Relaxed point defects in ZrO2 (P42/nmc)

Each is one defect in a periodic cell, named by the atoms that it adds and removes. Nearby atoms may have rearranged, and its site needn't be the most stable one. Unless it was free, the lattice is the bulk crystal's, which may come from another functional.

One interstitial Co atom (CoO40Zr20, charge +3), loosely relaxed in r2SCAN:
61
Lattice="3.6015 7.2029 -5.2281 3.6015 7.2029 5.2281 7.2029 -3.6015 -5.2281" pbc="T T T"
O 9.925 2.764 -8.118
O 8.11 4.49 -7.675
Zr 6.3 4.47 -6.593
Zr 9.954 4.5 -6.568
O 6.329 6.201 -5.586
O 6.254 2.701 -5.508
O 9.958 2.702 -5.507
O 9.84 6.363 -5.5
O 13.661 9.964 -5.513
O 8.024 0.973 -5.133
O 4.479 4.428 -5.077
O 8.184 4.427 -5.135
O 11.723 8.185 -5.084
O 4.913 8.097 -4.662
O 7.696 8.108 -4.661
Zr 8.049 -0.731 -4.045
Zr 8.106 2.7 -4.005
Zr 4.452 6.132 -4.005
Zr 8.161 6.131 -4.045
Zr 8.157 10.074 -4.006
Zr 4.541 2.696 -3.878
Zr 11.711 6.422 -3.89
Zr 11.707 9.901 -3.905
Co 6.304 8.1 -3.348
O 6.313 6.235 -3.049
O 6.296 9.965 -3.045
O 6.36 -0.978 -2.875
O 2.704 2.647 -2.9
O 6.352 2.684 -2.875
O 9.861 2.716 -2.875
O 9.85 6.38 -2.877
O 9.885 9.837 -2.891
O 8.155 0.875 -2.503
O 4.511 4.491 -2.46
O 8.059 4.525 -2.504
O 8.099 11.713 -2.462
O 11.704 8.115 -2.446
O 4.555 0.898 -2.212
O 4.763 8.064 -2.198
O 7.847 8.134 -2.198
Zr 6.422 0.887 -1.415
Zr 2.706 4.534 -1.364
Zr 9.79 4.514 -1.416
Zr 2.702 0.899 -1.311
Zr 6.275 4.45 -1.324
Zr 9.863 8.104 -1.34
Zr 6.339 11.76 -1.322
Zr 6.304 8.103 -0.812
O 2.679 2.801 -0.355
O 6.15 2.643 -0.287
O 9.972 6.24 -0.272
O 6.352 6.209 -0.19
O 6.256 9.997 -0.189
O 8.088 4.418 0.146
O 4.528 4.575 0.15
O 4.458 8.147 0.389
O 8.149 8.06 0.388
Zr 8.102 6.183 1.335
Zr 4.47 6.306 1.35
O 6.306 6.355 2.327
O 4.453 8.108 3.017

One interstitial Co atom (CoO40Zr20, charge +1, atomic moments summing to 2 μB), loosely relaxed in r2SCAN:
61
Lattice="3.6015 7.2029 -5.2281 3.6015 7.2029 5.2281 7.2029 -3.6015 -5.2281" pbc="T T T"
O 9.9 2.737 -8.122
O 8.106 4.504 -7.628
Zr 6.316 4.476 -6.554
Zr 9.943 4.499 -6.576
O 6.317 6.249 -5.559
O 6.282 2.685 -5.505
O 9.946 2.715 -5.509
O 9.873 6.311 -5.496
O 13.574 9.91 -5.511
O 8.094 0.942 -5.038
O 8.127 4.45 -5.044
O 4.499 4.454 -5.044
O 11.695 8.134 -5.011
O 7.961 8.101 -4.853
Zr 8.059 -0.801 -3.973
Zr 8.098 2.698 -3.952
Zr 4.457 6.194 -3.983
Zr 8.151 6.192 -3.981
Zr 8.147 10.017 -3.986
Zr 4.505 2.7 -3.901
Zr 11.705 6.365 -3.904
Zr 11.7 9.906 -3.932
Co 6.309 8.098 -3.503
O 6.302 6.125 -2.972
O 6.305 10.069 -2.962
O 6.318 -0.944 -2.875
O 2.687 2.637 -2.895
O 6.315 2.74 -2.889
O 9.888 2.657 -2.891
O 9.891 6.339 -2.873
O 9.905 9.869 -2.891
O 8.073 0.913 -2.4
O 4.461 4.473 -2.417
O 8.134 4.485 -2.405
O 11.705 8.101 -2.396
O 8.142 11.735 -2.416
O 4.541 0.913 -2.298
O 4.611 8.091 -2.276
O 7.998 8.109 -2.271
Zr 6.28 4.495 -1.366
Zr 6.324 11.721 -1.367
Zr 2.701 0.899 -1.33
Zr 6.336 0.898 -1.319
Zr 2.688 4.527 -1.321
Zr 9.869 4.506 -1.325
Zr 9.866 8.104 -1.347
Zr 6.304 8.11 -1.019
O 6.245 2.697 -0.281
O 2.715 2.753 -0.326
O 9.942 6.293 -0.267
O 6.334 6.251 -0.234
O 6.285 9.964 -0.224
O 8.119 4.471 0.213
O 4.522 4.553 0.184
O 4.506 8.128 0.331
O 8.107 8.084 0.331
O 1.057 0.902 0.369
Zr 8.101 6.242 1.324
Zr 4.492 6.308 1.325
O 6.315 6.36 2.327
O 4.464 8.08 2.931

One interstitial Co atom (CoO40Zr20, charge -1), loosely relaxed in r2SCAN:
61
Lattice="3.6015 7.2029 -5.2281 3.6015 7.2029 5.2281 7.2029 -3.6015 -5.2281" pbc="T T T"
O 9.795 2.741 -8.037
O 8.074 4.549 -7.591
Zr 6.293 4.442 -6.55
Zr 9.861 4.475 -6.514
O 6.385 6.255 -5.669
O 6.289 2.669 -5.485
O 9.917 2.666 -5.456
O 9.88 6.285 -5.457
O 13.466 9.899 -5.437
O 8.125 4.422 -4.972
O 4.478 4.464 -4.985
O 8.083 0.874 -4.927
O 8.097 8.08 -4.949
O 11.701 8.072 -4.931
Co 6.282 7.669 -4.277
Zr 4.511 2.642 -3.963
Zr 8.164 -1.005 -3.924
Zr 8.1 2.641 -3.881
Zr 4.344 6.192 -3.858
Zr 8.205 6.179 -3.903
Zr 11.72 6.253 -3.93
Zr 8.005 9.846 -3.907
Zr 11.621 9.893 -3.923
O 6.289 6.217 -2.95
O 2.706 2.679 -2.912
O 9.905 2.718 -2.858
O 6.278 2.819 -2.898
O 9.869 9.922 -2.873
O 6.327 -0.905 -2.84
O 9.945 6.321 -2.823
O 6.275 10.189 -2.8
O 4.573 0.943 -2.401
O 8.056 1.04 -2.284
O 4.429 4.534 -2.339
O 8.128 4.519 -2.328
O 4.434 8.086 -2.338
O 8.138 8.132 -2.33
O 11.694 8.107 -2.328
O 8.13 11.817 -2.336
Zr 2.726 0.894 -1.462
Zr 6.286 8.081 -1.425
Zr 6.31 0.87 -1.283
Zr 2.658 4.503 -1.273
Zr 6.267 4.486 -1.308
Zr 9.915 4.454 -1.306
Zr 9.908 8.052 -1.277
Zr 6.312 11.691 -1.285
O 6.255 6.31 -0.354
O 2.678 2.723 -0.302
O 6.315 2.673 -0.272
O 6.297 9.859 -0.274
O 9.917 6.244 -0.235
O 8.143 8.061 0.247
O 0.886 0.83 0.261
O 4.526 4.468 0.265
O 8.049 4.491 0.263
O 4.443 8.095 0.253
Zr 4.499 6.274 1.277
Zr 8.157 6.277 1.301
O 6.327 6.409 2.219
O 4.476 8.107 2.843

One interstitial Co atom (CoO40Zr20, atomic moments summing to 1.1 μB), loosely relaxed in r2SCAN:
61
Lattice="3.6015 7.2029 -5.2281 3.6015 7.2029 5.2281 7.2029 -3.6015 -5.2281" pbc="T T T"
O 9.83 2.714 -8.047
O 8.081 4.528 -7.591
Zr 6.311 4.446 -6.53
Zr 9.881 4.453 -6.525
O 6.385 6.286 -5.661
O 9.927 2.65 -5.472
O 6.286 2.663 -5.459
O 9.922 6.242 -5.452
O 13.448 9.875 -5.454
O 8.121 4.428 -4.972
O 4.495 4.486 -4.98
O 8.131 0.865 -4.95
O 8.25 8.066 -4.899
O 11.672 8.073 -4.94
Co 6.284 7.98 -4.48
Zr 4.525 2.666 -3.953
Zr 8.111 -0.939 -3.86
Zr 8.096 2.636 -3.895
Zr 4.357 6.222 -3.878
Zr 8.18 6.197 -3.919
Zr 11.692 6.269 -3.925
Zr 8.077 9.869 -3.855
Zr 11.662 9.884 -3.919
O 6.282 6.417 -3.046
O 2.713 2.693 -2.895
O 9.882 2.698 -2.854
O 6.297 2.792 -2.876
O 6.296 -0.921 -2.819
O 9.908 6.333 -2.834
O 9.911 9.884 -2.832
O 6.29 10.135 -2.795
O 4.587 0.936 -2.406
O 8.055 0.963 -2.317
O 4.47 4.546 -2.348
O 8.088 4.562 -2.344
O 4.474 8.12 -2.306
O 11.714 8.065 -2.324
O 8.096 8.158 -2.299
O 8.146 11.773 -2.348
Zr 2.712 0.847 -1.622
Zr 6.276 4.427 -1.305
Zr 9.878 4.476 -1.27
Zr 6.284 8.078 -1.304
Zr 9.901 8.071 -1.308
Zr 6.313 11.681 -1.301
Zr 6.313 0.848 -1.248
Zr 2.684 4.419 -1.25
O 6.252 6.26 -0.388
O 2.683 2.568 -0.251
O 6.328 2.686 -0.245
O 9.866 6.294 -0.234
O 6.286 9.89 -0.244
O 0.728 0.85 0.324
O 4.467 4.438 0.252
O 8.088 4.48 0.258
O 4.499 8.073 0.272
O 8.067 8.077 0.261
Zr 4.455 6.248 1.261
Zr 8.167 6.271 1.285
O 6.311 6.386 2.184
O 4.432 8.112 2.843

One interstitial Co atom (CoO40Zr20, charge +4, atomic moments summing to 1 μB), loosely relaxed in r2SCAN:
61
Lattice="3.6015 7.2029 -5.2281 3.6015 7.2029 5.2281 7.2029 -3.6015 -5.2281" pbc="T T T"
O 9.919 2.766 -8.1
O 8.103 4.49 -7.687
Zr 6.292 4.477 -6.593
Zr 9.942 4.486 -6.573
O 6.34 6.194 -5.58
O 6.241 2.708 -5.489
O 9.97 2.692 -5.489
O 9.841 6.363 -5.492
O 13.679 9.993 -5.49
O 8.018 0.984 -5.155
O 8.193 4.415 -5.155
O 4.469 4.435 -5.078
O 11.732 8.198 -5.101
O 4.945 8.095 -4.654
O 7.664 8.11 -4.653
Zr 8.009 -0.714 -4.067
Zr 8.202 6.114 -4.068
Zr 8.107 2.699 -4.011
Zr 4.424 6.122 -3.996
Zr 8.185 10.084 -3.997
Zr 4.557 2.693 -3.876
Zr 11.729 6.43 -3.892
Zr 11.705 9.903 -3.898
Co 6.304 8.102 -3.376
O 6.327 6.329 -3.062
O 6.282 9.874 -3.061
O 6.354 -0.979 -2.871
O 2.72 2.655 -2.899
O 6.367 2.662 -2.85
O 9.856 6.381 -2.871
O 9.892 9.836 -2.872
O 9.845 2.739 -2.849
O 8.185 0.842 -2.532
O 4.543 4.516 -2.47
O 8.027 4.559 -2.531
O 11.711 8.115 -2.458
O 8.067 11.69 -2.47
O 4.56 0.887 -2.207
O 4.763 8.047 -2.201
O 7.846 8.157 -2.199
Zr 6.441 0.868 -1.437
Zr 2.717 4.526 -1.365
Zr 9.772 4.533 -1.438
Zr 2.703 0.899 -1.326
Zr 6.278 4.412 -1.283
Zr 9.87 8.117 -1.347
Zr 6.333 11.796 -1.284
Zr 6.304 8.103 -0.789
O 6.134 2.612 -0.263
O 2.672 2.808 -0.35
O 9.972 6.24 -0.263
O 6.358 6.203 -0.196
O 6.251 10.004 -0.195
O 8.08 4.405 0.127
O 4.538 4.567 0.15
O 4.468 8.148 0.391
O 8.14 8.058 0.391
Zr 8.082 6.173 1.334
Zr 4.451 6.308 1.351
O 6.288 6.347 2.329
O 4.45 8.119 3.023

One interstitial Co atom (CoO96Zr48, charge +2, atomic moments summing to 2.9 μB), relaxed in r2SCAN:
145
Lattice="0 -7.2029 10.4561 7.2029 -10.8044 0 7.2029 10.8044 0" pbc="T T T"
O 8.102 -6.245 0.245
O 4.502 -2.759 0.242
O 8.077 0.901 0.249
O 11.73 0.901 0.249
O 4.505 4.561 0.245
O 8.102 8.045 0.242
O 4.529 -6.335 0.259
O 8.076 -2.668 0.271
O 11.732 -2.668 0.271
O 8.076 4.469 0.259
O 1.007 0.902 0.364
O 4.396 0.9 0.365
Zr 7.997 -7.966 1.299
Zr 4.505 -4.556 1.306
Zr 8.103 -4.448 1.311
Zr 11.705 -4.446 1.311
Zr 0.795 -1.037 1.294
Zr 4.609 -1.037 1.296
Zr 8.127 -0.881 1.314
Zr 11.682 -0.88 1.314
Zr 8.124 2.683 1.311
Zr 11.682 2.684 1.311
Zr 4.607 2.838 1.296
Zr 8.101 6.248 1.305
Co 2.701 0.9 1.433
O 9.905 -8.108 2.272
O 2.701 -4.488 2.342
O 6.303 -4.503 2.349
O 2.7 -0.896 2.27
O 9.904 2.696 2.349
O 6.303 6.302 2.348
O 6.272 -8.105 2.366
O 9.904 -4.515 2.357
O 6.332 -0.897 2.366
O 9.904 -0.896 2.361
O 13.477 -0.896 2.366
O 6.331 2.698 2.365
O 8.16 -9.901 2.93
O 4.495 -6.297 2.877
O 8.099 -6.335 2.872
O 0.895 -2.671 2.862
O 4.507 -2.672 2.863
O 8.11 -2.707 2.882
O 11.698 -2.706 2.882
O 4.445 0.897 2.93
O 8.103 0.901 2.877
O 11.705 0.901 2.877
O 4.506 4.47 2.87
O 8.11 4.507 2.877
Zr 6.318 -9.907 3.921
Zr 2.701 -6.309 3.926
Zr 6.291 -6.303 3.94
Zr 9.905 -6.269 3.926
Zr 2.7 -2.736 3.917
Zr 6.311 -2.699 3.939
Zr 9.904 -2.694 3.927
Zr 13.498 -2.7 3.938
Zr 6.286 0.898 3.92
Zr 9.904 0.901 3.927
Zr 6.313 4.502 3.94
Zr 2.701 0.898 4.127
O 2.701 -4.508 4.948
O 6.328 -11.698 4.968
O 6.329 -8.112 4.969
O 9.904 -8.061 4.988
O 6.304 -4.501 4.964
O 9.904 -4.492 4.964
O 13.505 -4.501 4.964
O 2.701 -0.947 4.987
O 6.276 -0.894 4.968
O 9.905 -0.896 4.968
O 6.278 2.693 4.968
O 9.904 2.696 4.953
O 4.516 -9.904 5.481
O 8.142 -9.908 5.54
O 4.515 -6.309 5.49
O 8.099 -6.286 5.492
O 11.709 -6.286 5.492
O 0.893 -2.717 5.482
O 4.509 -2.718 5.482
O 8.093 -2.691 5.489
O 11.715 -2.692 5.489
O 4.464 0.898 5.54
O 8.089 0.9 5.48
O 8.091 4.495 5.49
Zr 4.514 -8.114 6.528
Zr 8.102 -8.081 6.549
Zr 11.708 -8.081 6.55
Zr 0.886 -4.507 6.531
Zr 4.517 -4.506 6.532
Zr 8.105 -4.487 6.532
Zr 11.704 -4.488 6.533
Zr 8.108 -0.89 6.532
Zr 11.701 -0.891 6.531
Zr 8.094 2.69 6.527
Zr 8.101 -11.736 6.553
Zr 4.504 -0.931 6.551
O 2.702 -8.071 7.542
O 2.701 -4.529 7.541
O 6.297 -11.71 7.584
O 9.904 -11.708 7.589
O 6.309 -8.099 7.585
O 9.905 -8.094 7.593
O 6.315 -4.5 7.581
O 9.904 -4.515 7.576
O 13.494 -4.5 7.581
O 6.308 -0.905 7.583
O 9.904 -0.896 7.571
O 6.297 2.705 7.584
O 8.106 -13.511 8.094
O 4.497 -9.893 8.09
O 8.101 -9.907 8.127
O 0.877 -6.297 8.114
O 4.526 -6.298 8.115
O 8.103 -6.308 8.104
O 11.706 -6.308 8.104
O 4.499 -2.707 8.094
O 8.108 -2.702 8.105
O 11.7 -2.702 8.105
O 4.504 0.897 8.126
O 8.108 0.911 8.09
Zr 6.301 -13.493 9.133
Zr 2.701 -9.918 9.141
Zr 6.297 -9.915 9.134
Zr 9.904 -9.894 9.144
Zr 2.702 -6.301 9.052
Zr 6.325 -6.303 9.128
Zr 9.904 -6.307 9.146
Zr 13.484 -6.303 9.128
Zr 2.701 -2.682 9.149
Zr 6.304 -2.688 9.132
Zr 9.904 -2.712 9.138
Zr 6.308 0.888 9.133
O 2.699 -8.111 10.14
O 2.705 -4.492 10.141
O 6.375 -15.316 10.2
O 6.303 -11.705 10.183
O 9.904 -11.675 10.201
O 6.23 -8.092 10.202
O 9.904 -8.092 10.212
O 13.578 -8.092 10.201
O 6.23 -4.512 10.199
O 9.905 -4.513 10.198
O 6.304 -0.901 10.182
O 9.904 -0.931 10.185
